Relaxed structures from a DFT study of the reaction Cu(dmap)2* → Cu(dmap)* + dmap* on Al-terminated θ-CuAl2(001) precovered with 1.1 dmap per nm²

They can include metastable forms and reference structures, such as a clean host or a free molecule. Learned potentials proposed many of the starting structures, and made any amorphous part.

A slab (Al80C10Cu30H24N2O2), relaxed in rev-vdW-DF2 with the first 60 atoms held:
148
Lattice="13.5152 0 0 0 13.5152 0 0 0 27.5" pbc="T T F"
Al 2.275 0.068 6
Al 5.474 0.428 6
Al 13.447 2.275 6
Al 3.131 2.635 6
Al 7.681 2.771 6
Al 10.88 3.131 6
Al 5.338 4.978 6
Al 8.537 5.338 6
Al 13.087 5.474 6
Al 2.771 5.834 6
Al 10.744 7.681 6
Al 0.428 8.041 6
Al 4.978 8.177 6
Al 8.177 8.537 6
Al 2.635 10.384 6
Al 5.834 10.744 6
Al 10.384 10.88 6
Al 0.068 11.24 6
Al 8.041 13.087 6
Al 11.24 13.447 6
Cu 0 0 7.218
Cu 9.461 1.352 7.218
Cu 5.406 2.703 7.218
Cu 1.352 4.055 7.218
Cu 10.812 5.406 7.218
Cu 6.758 6.758 7.218
Cu 2.703 8.109 7.218
Cu 12.164 9.461 7.218
Cu 8.109 10.812 7.218
Cu 4.055 12.164 7.218
Al 3.987 0.924 8.435
Al 7.186 1.284 8.435
Al 11.736 1.419 8.435
Al 1.419 1.779 8.435
Al 9.393 3.627 8.435
Al 12.591 3.987 8.435
Al 3.627 4.122 8.435
Al 6.826 4.482 8.435
Al 1.284 6.33 8.435
Al 4.482 6.69 8.435
Al 9.033 6.826 8.435
Al 12.232 7.186 8.435
Al 6.69 9.033 8.435
Al 9.889 9.393 8.435
Al 0.924 9.529 8.435
Al 4.122 9.889 8.435
Al 12.096 11.736 8.435
Al 1.779 12.096 8.435
Al 6.33 12.232 8.435
Al 9.529 12.591 8.435
Cu 0 0 9.653
Cu 9.461 1.352 9.653
Cu 5.406 2.703 9.653
Cu 1.352 4.055 9.653
Cu 10.812 5.406 9.653
Cu 6.758 6.758 9.653
Cu 2.703 8.109 9.653
Cu 12.164 9.461 9.653
Cu 8.109 10.812 9.653
Cu 4.055 12.164 9.653
Al 5.568 0.404 10.714
Al 2.255 0.096 10.806
Al 13.492 2.271 10.824
Al 3.103 2.629 10.813
Al 7.697 2.784 10.811
Al 10.911 3.116 10.777
Al 5.324 4.99 10.805
Al 8.524 5.315 10.804
Al 13.111 5.527 10.771
Al 2.785 5.839 10.813
Al 10.712 7.693 10.794
Al 0.416 8.046 10.8
Al 4.979 8.178 10.805
Al 8.173 8.531 10.813
Al 2.626 10.373 10.813
Al 5.822 10.694 10.787
Al 10.368 10.908 10.817
Al 0.118 11.217 10.751
Al 8.111 13.06 10.838
Al 11.225 13.435 10.809
Cu 5.374 2.722 12.109
Cu 10.786 5.43 12.094
Cu 6.754 6.74 12.106
Cu 2.702 8.114 12.109
Cu 12.126 9.48 12.114
Cu 3.988 12.153 12.117
Cu 0.025 0.067 12.189
Cu 9.449 1.281 12.184
Cu 1.372 4.056 12.155
Cu 8.108 10.822 12.167
Al 3.881 0.948 12.849
Al 12.007 11.793 12.873
Al 6.257 12.31 12.947
Al 7.111 1.27 13.033
Al 11.726 1.574 13.001
Al 12.554 4.048 12.983
Al 3.679 4.295 13.032
Al 9.821 9.24 13.024
Al 1.681 11.937 13.035
Al 9.365 3.628 13.078
Al 6.869 4.459 13.089
Al 1.225 6.379 13.069
Al 4.51 6.762 13.148
Al 8.994 6.774 13.137
Al 12.245 7.192 13.078
Al 6.637 9.01 13.084
Al 0.88 9.461 13.127
Al 4.159 9.87 13.092
Al 1.007 2.019 13.51
Al 9.062 12.666 13.527
O 2.692 1.376 14.222
O 10.805 12.161 14.252
H 4.963 0.599 15.491
C 2.902 1.233 15.638
H 11.746 9.972 15.641
H 13.028 11.207 15.573
N 0.702 2.338 15.721
H 4.76 2.352 15.735
H 12.525 3.606 15.743
H 0.583 4.453 15.692
H 7.162 11.038 15.669
C 11.01 12.016 15.671
N 8.614 12.581 15.71
H 6.506 12.697 15.716
H 12.414 1.281 15.832
H 0.345 0.247 15.91
H 2.536 0.229 15.935
H 9.697 0.891 15.92
H 7.934 1.054 15.889
H 9.384 10.646 15.938
C 4.367 1.362 16.015
H 2.534 3.3 16.037
C 12.048 10.962 16.015
C 0.041 3.599 16.122
C 7.295 12.04 16.102
H 11.345 12.993 16.063
C 13.43 1.202 16.243
C 9.652 11.671 16.248
C 8.76 0.433 16.263
C 2.072 2.328 16.28
H 4.492 1.214 17.099
H 12.173 10.908 17.108
H 0.027 3.684 17.225
H 7.222 11.982 17.204
H 13.39 1.231 17.349
H 8.736 0.406 17.368
H 2.04 2.217 17.381
H 9.667 11.715 17.354
